Relaxed structures: Fm-3m MgO(100) on R-3m RbTmS2(0001)

10 cells of MgO(100) on 6 of RbTmS2(0001), with [001] along [1-210]; the film is strained by −1.1% and −4.9% in the plane and +2.0% along its normal. The learned potential PET-MAD placed the film on the substrate, for up to three pairs of terminations. DFT then relaxed up to 6 Å on each side of the interface, with the rest of the substrate held and the rest of the film rigid, and the same atoms of each slab alone.

The interface (90 Mg, 90 O, 18 Rb, 36 S and 18 Tm atoms), relaxed in r2SCAN+rVV10:
252
Lattice="-7.9634 0 0 -1.9909 -10.3448 0 0 0 57.6" pbc="T T F"
Rb -7.985 -6.909 7.122
Rb -2.012 -3.461 7.122
Rb -4.003 -0.012 7.122
S -5.978 -8.047 9.19
S -1.993 -8.045 9.209
S -7.969 -4.599 9.19
S -3.984 -4.596 9.209
S -1.996 -1.15 9.19
S -5.975 -1.148 9.209
Tm -7.984 -9.206 10.708
Tm -3.972 -9.191 10.677
Tm -2.012 -5.757 10.708
Tm -5.963 -5.742 10.677
Tm -7.954 -2.294 10.677
Tm -4.003 -2.309 10.708
S -5.964 -10.337 12.202
S -7.955 -6.889 12.202
S -3.996 -6.902 12.202
S -5.987 -3.454 12.202
S -1.982 -3.44 12.202
S -0.014 -0.006 12.202
Rb -5.973 -8.046 14.525
Rb -1.991 -8.046 14.525
Rb -7.963 -4.598 14.525
Rb -3.982 -4.598 14.525
Rb -5.973 -1.149 14.525
Rb -1.991 -1.149 14.525
S -7.963 -9.195 16.874
S -3.982 -9.195 16.874
S -5.973 -5.747 16.874
S -1.991 -5.747 16.874
S -7.963 -2.299 16.874
S -3.982 -2.299 16.874
Tm -7.963 -6.896 18.327
Tm -3.982 -6.896 18.327
Tm -5.973 -3.448 18.327
Tm -1.991 -3.448 18.327
Tm -3.982 0 18.327
Tm 0 0 18.327
S -5.973 -8.046 19.78
S -1.991 -8.046 19.78
S -7.963 -4.598 19.78
S -3.982 -4.598 19.78
S -5.973 -1.149 19.78
S -1.991 -1.149 19.78
Rb -7.963 -9.195 22.13
Rb -3.982 -9.195 22.13
Rb -5.973 -5.747 22.13
Rb -1.991 -5.747 22.13
Rb -7.963 -2.299 22.13
Rb -3.982 -2.299 22.13
S -9.947 -10.338 24.499
S -7.977 -6.901 24.5
S -3.974 -6.889 24.497
S -2.005 -3.451 24.499
S -5.966 -3.439 24.498
S -3.996 -0.005 24.501
Tm -5.958 -8.034 25.945
Tm -7.949 -4.585 25.944
Tm -1.977 -1.137 25.947
Tm -2.013 -8.056 25.97
Tm -4.004 -4.606 25.967
Tm -5.996 -1.158 25.973
S -7.966 -9.191 27.421
S -3.985 -9.192 27.408
S -5.975 -5.743 27.405
S -1.995 -5.744 27.415
S -7.968 -2.297 27.408
S -3.985 -2.295 27.42
Rb -5.96 -10.331 29.467
Rb -7.952 -6.877 29.458
Rb -1.992 -3.446 29.461
O -8.979 -9.482 33.347
O -5.002 -9.483 33.323
O -6.991 -7.412 33.317
O -8.98 -5.344 33.319
O -3.005 -3.276 33.318
O -4.996 -1.205 33.329
O -1.019 -1.207 33.341
Mg -6.992 -9.482 33.388
Mg -3.006 -9.481 33.355
Mg -8.984 -7.417 33.386
Mg -4.995 -7.41 33.362
O -3.006 -7.414 33.352
Mg -6.986 -5.339 33.375
O -4.999 -5.344 33.351
Mg -3.01 -5.349 33.369
O -6.991 -3.275 33.351
Mg -5.002 -3.277 33.359
Mg -1.013 -3.273 33.389
Mg -6.99 -1.207 33.355
Mg -3.007 -1.207 33.388
Mg -8.983 -9.485 35.5
O -6.988 -9.481 35.505
Mg -4.997 -9.48 35.502
O -3.01 -9.482 35.506
O -8.978 -7.412 35.506
Mg -6.988 -7.412 35.504
O -5.001 -7.414 35.506
Mg -3.01 -7.415 35.499
Mg -8.981 -5.344 35.505
O -6.992 -5.345 35.505
Mg -4.998 -5.344 35.498
O -3.006 -5.343 35.505
Mg -6.987 -3.273 35.5
O -4.997 -3.274 35.506
Mg -3.01 -3.277 35.504
O -1.019 -3.276 35.506
O -6.989 -1.206 35.506
Mg -5.001 -1.208 35.501
O -3.009 -1.207 35.505
Mg -1.015 -1.204 35.501
O -8.98 -9.482 37.648
Mg -6.99 -9.482 37.65
O -4.999 -9.482 37.648
Mg -3.008 -9.482 37.649
Mg -8.981 -7.413 37.65
O -6.99 -7.413 37.648
Mg -4.999 -7.413 37.649
O -3.008 -7.413 37.648
O -8.981 -5.344 37.648
Mg -6.989 -5.344 37.65
O -4.999 -5.344 37.648
Mg -3.008 -5.344 37.649
O -6.99 -3.275 37.648
Mg -4.999 -3.275 37.649
O -3.008 -3.275 37.648
Mg -1.017 -3.275 37.65
Mg -6.99 -1.206 37.649
O -4.999 -1.206 37.648
Mg -3.008 -1.206 37.65
O -1.017 -1.206 37.648
Mg -8.981 -9.482 39.792
O -6.99 -9.482 39.792
Mg -4.999 -9.482 39.792
O -3.008 -9.482 39.792
O -8.981 -7.413 39.792
Mg -6.99 -7.413 39.792
O -4.999 -7.413 39.792
Mg -3.008 -7.413 39.792
Mg -8.981 -5.344 39.792
O -6.99 -5.344 39.792
Mg -4.999 -5.344 39.792
O -3.008 -5.344 39.792
Mg -6.99 -3.275 39.792
O -4.999 -3.275 39.792
Mg -3.008 -3.275 39.792
O -1.017 -3.275 39.792
O -6.99 -1.206 39.792
Mg -4.999 -1.206 39.792
O -3.008 -1.206 39.792
Mg -1.017 -1.206 39.792
O -8.981 -9.482 41.926
Mg -6.99 -9.482 41.926
O -4.999 -9.482 41.926
Mg -3.008 -9.482 41.926
Mg -8.981 -7.413 41.926
O -6.99 -7.413 41.926
Mg -4.999 -7.413 41.926
O -3.008 -7.413 41.926
O -8.981 -5.344 41.926
Mg -6.99 -5.344 41.926
O -4.999 -5.344 41.926
Mg -3.008 -5.344 41.926
O -6.99 -3.275 41.926
Mg -4.999 -3.275 41.926
O -3.008 -3.275 41.926
Mg -1.017 -3.275 41.926
Mg -6.99 -1.206 41.926
O -4.999 -1.206 41.926
Mg -3.008 -1.206 41.926
O -1.017 -1.206 41.926
Mg -8.981 -9.482 44.06
O -6.99 -9.482 44.06
Mg -4.999 -9.482 44.06
O -3.008 -9.482 44.06
O -8.981 -7.413 44.06
Mg -6.99 -7.413 44.06
O -4.999 -7.413 44.06
Mg -3.008 -7.413 44.06
Mg -8.981 -5.344 44.06
O -6.99 -5.344 44.06
Mg -4.999 -5.344 44.06
O -3.008 -5.344 44.06
Mg -6.99 -3.275 44.06
O -4.999 -3.275 44.06
Mg -3.008 -3.275 44.06
O -1.017 -3.275 44.06
O -6.99 -1.206 44.06
Mg -4.999 -1.206 44.06
O -3.008 -1.206 44.06
Mg -1.017 -1.206 44.06
O -8.982 -9.483 46.177
Mg -6.99 -9.483 46.197
O -5 -9.483 46.177
Mg -3.009 -9.483 46.197
Mg -8.981 -7.415 46.197
O -6.991 -7.414 46.177
Mg -5 -7.415 46.197
O -3.009 -7.414 46.177
O -8.982 -5.345 46.177
Mg -6.99 -5.346 46.197
O -5 -5.345 46.177
Mg -3.009 -5.346 46.197
O -6.991 -3.276 46.177
Mg -5 -3.276 46.197
O -3.009 -3.276 46.177
Mg -1.018 -3.276 46.197
Mg -6.99 -1.208 46.197
O -5 -1.207 46.177
Mg -3.009 -1.208 46.197
O -1.018 -1.207 46.177
Mg -8.982 -9.484 48.327
O -6.992 -9.484 48.307
Mg -5 -9.484 48.327
O -3.01 -9.484 48.307
O -8.982 -7.415 48.307
Mg -6.991 -7.415 48.327
O -5.001 -7.415 48.307
Mg -3.01 -7.415 48.327
Mg -8.982 -5.346 48.327
O -6.992 -5.346 48.307
Mg -5 -5.346 48.327
O -3.01 -5.346 48.307
Mg -6.991 -3.277 48.327
O -5.001 -3.277 48.307
Mg -3.01 -3.277 48.327
O -1.019 -3.277 48.307
O -6.992 -1.208 48.307
Mg -5 -1.208 48.327
O -3.01 -1.208 48.307
Mg -1.019 -1.208 48.327
O -8.982 -9.485 50.463
Mg -6.991 -9.486 50.453
O -5 -9.485 50.463
Mg -3.009 -9.486 50.453
Mg -8.982 -7.417 50.453
O -6.991 -7.416 50.463
Mg -5 -7.417 50.453
O -3.009 -7.416 50.463
O -8.982 -5.348 50.463
Mg -6.991 -5.348 50.453
O -5 -5.348 50.463
Mg -3.009 -5.348 50.453
O -6.991 -3.279 50.463
Mg -5 -3.279 50.453
O -3.009 -3.279 50.463
Mg -1.019 -3.279 50.453
Mg -6.991 -1.21 50.453
O -5 -1.21 50.463
Mg -3.01 -1.21 50.453
O -1.018 -1.21 50.463

The strained slab of Fm-3m MgO(100) alone (90 Mg and 90 O atoms), relaxed in r2SCAN+rVV10:
180
Lattice="-7.9634 0 0 -1.9909 -10.3448 0 0 0 30.24" pbc="T T F"
O -8.98 -9.479 6.538
O -4.999 -9.479 6.539
O -6.989 -7.41 6.539
O -3.008 -7.41 6.539
O -8.98 -5.341 6.539
O -4.999 -5.341 6.539
O -6.989 -3.272 6.539
O -3.008 -3.272 6.539
O -4.998 -1.203 6.539
O -1.017 -1.203 6.538
Mg -6.989 -9.479 6.576
Mg -3.008 -9.479 6.576
Mg -8.98 -7.41 6.576
Mg -4.998 -7.41 6.576
Mg -6.989 -5.341 6.576
Mg -3.008 -5.341 6.576
Mg -4.999 -3.272 6.576
Mg -1.017 -3.272 6.576
Mg -6.989 -1.203 6.576
Mg -3.008 -1.203 6.576
Mg -8.98 -9.479 8.699
O -6.989 -9.479 8.705
Mg -4.998 -9.479 8.699
O -3.008 -9.479 8.705
O -8.98 -7.41 8.705
Mg -6.989 -7.41 8.699
O -4.998 -7.41 8.705
Mg -3.008 -7.41 8.699
Mg -8.98 -5.341 8.699
O -6.989 -5.34 8.705
Mg -4.998 -5.34 8.699
O -3.008 -5.341 8.705
Mg -6.989 -3.272 8.699
O -4.998 -3.272 8.705
Mg -3.008 -3.272 8.699
O -1.017 -3.272 8.705
O -6.989 -1.203 8.705
Mg -4.998 -1.203 8.699
O -3.008 -1.203 8.705
Mg -1.017 -1.203 8.699
O -8.98 -9.478 10.845
Mg -6.989 -9.478 10.844
O -4.998 -9.478 10.845
Mg -3.008 -9.478 10.844
Mg -8.98 -7.409 10.845
O -6.989 -7.409 10.845
Mg -4.998 -7.409 10.845
O -3.008 -7.409 10.845
O -8.98 -5.34 10.845
Mg -6.989 -5.34 10.845
O -4.998 -5.34 10.845
Mg -3.008 -5.34 10.845
O -6.989 -3.271 10.845
Mg -4.998 -3.271 10.845
O -3.008 -3.271 10.845
Mg -1.017 -3.271 10.845
Mg -6.989 -1.202 10.845
O -4.998 -1.202 10.845
Mg -3.008 -1.202 10.845
O -1.017 -1.202 10.845
Mg -8.98 -9.478 12.986
O -6.989 -9.478 12.986
Mg -4.998 -9.478 12.986
O -3.007 -9.478 12.986
O -8.98 -7.409 12.986
Mg -6.989 -7.409 12.986
O -4.998 -7.409 12.986
Mg -3.007 -7.409 12.986
Mg -8.98 -5.34 12.986
O -6.989 -5.34 12.986
Mg -4.998 -5.34 12.986
O -3.007 -5.34 12.986
Mg -6.989 -3.271 12.986
O -4.998 -3.271 12.986
Mg -3.007 -3.271 12.986
O -1.017 -3.271 12.986
O -6.989 -1.202 12.986
Mg -4.998 -1.202 12.986
O -3.007 -1.202 12.986
Mg -1.017 -1.202 12.986
O -8.98 -9.478 15.12
Mg -6.989 -9.478 15.12
O -4.998 -9.478 15.12
Mg -3.007 -9.478 15.12
Mg -8.98 -7.409 15.12
O -6.989 -7.409 15.12
Mg -4.998 -7.409 15.12
O -3.007 -7.409 15.12
O -8.98 -5.34 15.12
Mg -6.989 -5.34 15.12
O -4.998 -5.34 15.12
Mg -3.007 -5.34 15.12
O -6.989 -3.271 15.12
Mg -4.998 -3.271 15.12
O -3.007 -3.271 15.12
Mg -1.017 -3.271 15.12
Mg -6.989 -1.202 15.12
O -4.998 -1.202 15.12
Mg -3.007 -1.202 15.12
O -1.017 -1.202 15.12
Mg -8.98 -9.478 17.254
O -6.989 -9.478 17.254
Mg -4.998 -9.478 17.254
O -3.007 -9.478 17.254
O -8.98 -7.409 17.254
Mg -6.989 -7.409 17.254
O -4.998 -7.409 17.254
Mg -3.007 -7.409 17.254
Mg -8.98 -5.34 17.254
O -6.989 -5.34 17.254
Mg -4.998 -5.34 17.254
O -3.007 -5.34 17.254
Mg -6.989 -3.271 17.254
O -4.998 -3.271 17.254
Mg -3.007 -3.271 17.254
O -1.017 -3.271 17.254
O -6.989 -1.202 17.254
Mg -4.998 -1.202 17.254
O -3.007 -1.202 17.254
Mg -1.017 -1.202 17.254
O -8.981 -9.479 19.371
Mg -6.99 -9.479 19.391
O -4.999 -9.479 19.371
Mg -3.008 -9.479 19.391
Mg -8.981 -7.411 19.391
O -6.99 -7.41 19.371
Mg -4.999 -7.411 19.391
O -3.008 -7.41 19.371
O -8.981 -5.341 19.371
Mg -6.99 -5.342 19.391
O -4.999 -5.341 19.371
Mg -3.008 -5.342 19.391
O -6.99 -3.272 19.371
Mg -4.999 -3.273 19.391
O -3.009 -3.272 19.371
Mg -1.017 -3.273 19.391
Mg -6.99 -1.204 19.391
O -4.999 -1.203 19.371
Mg -3.008 -1.204 19.391
O -1.018 -1.203 19.371
Mg -8.982 -9.48 21.52
O -6.991 -9.48 21.501
Mg -5 -9.48 21.52
O -3.009 -9.48 21.501
O -8.982 -7.412 21.501
Mg -6.991 -7.411 21.52
O -5 -7.412 21.501
Mg -3.009 -7.411 21.52
Mg -8.982 -5.342 21.52
O -6.991 -5.343 21.501
Mg -5 -5.342 21.52
O -3.009 -5.343 21.501
Mg -6.991 -3.273 21.52
O -5 -3.274 21.501
Mg -3.009 -3.273 21.52
O -1.018 -3.274 21.501
O -6.991 -1.205 21.501
Mg -5 -1.204 21.52
O -3.009 -1.205 21.501
Mg -1.018 -1.204 21.52
Mg -6.991 -9.482 23.647
Mg -3.009 -9.482 23.647
Mg -8.982 -7.413 23.647
Mg -5 -7.413 23.647
Mg -6.991 -5.344 23.647
Mg -3.009 -5.344 23.647
Mg -5 -3.275 23.647
Mg -1.018 -3.275 23.647
Mg -6.991 -1.206 23.647
Mg -3.009 -1.206 23.647
O -8.981 -9.482 23.657
O -5 -9.482 23.657
O -6.99 -7.412 23.657
O -3.009 -7.412 23.657
O -8.981 -5.344 23.657
O -5 -5.344 23.657
O -6.99 -3.275 23.657
O -3.009 -3.275 23.657
O -5 -1.206 23.657
O -1.018 -1.206 23.657
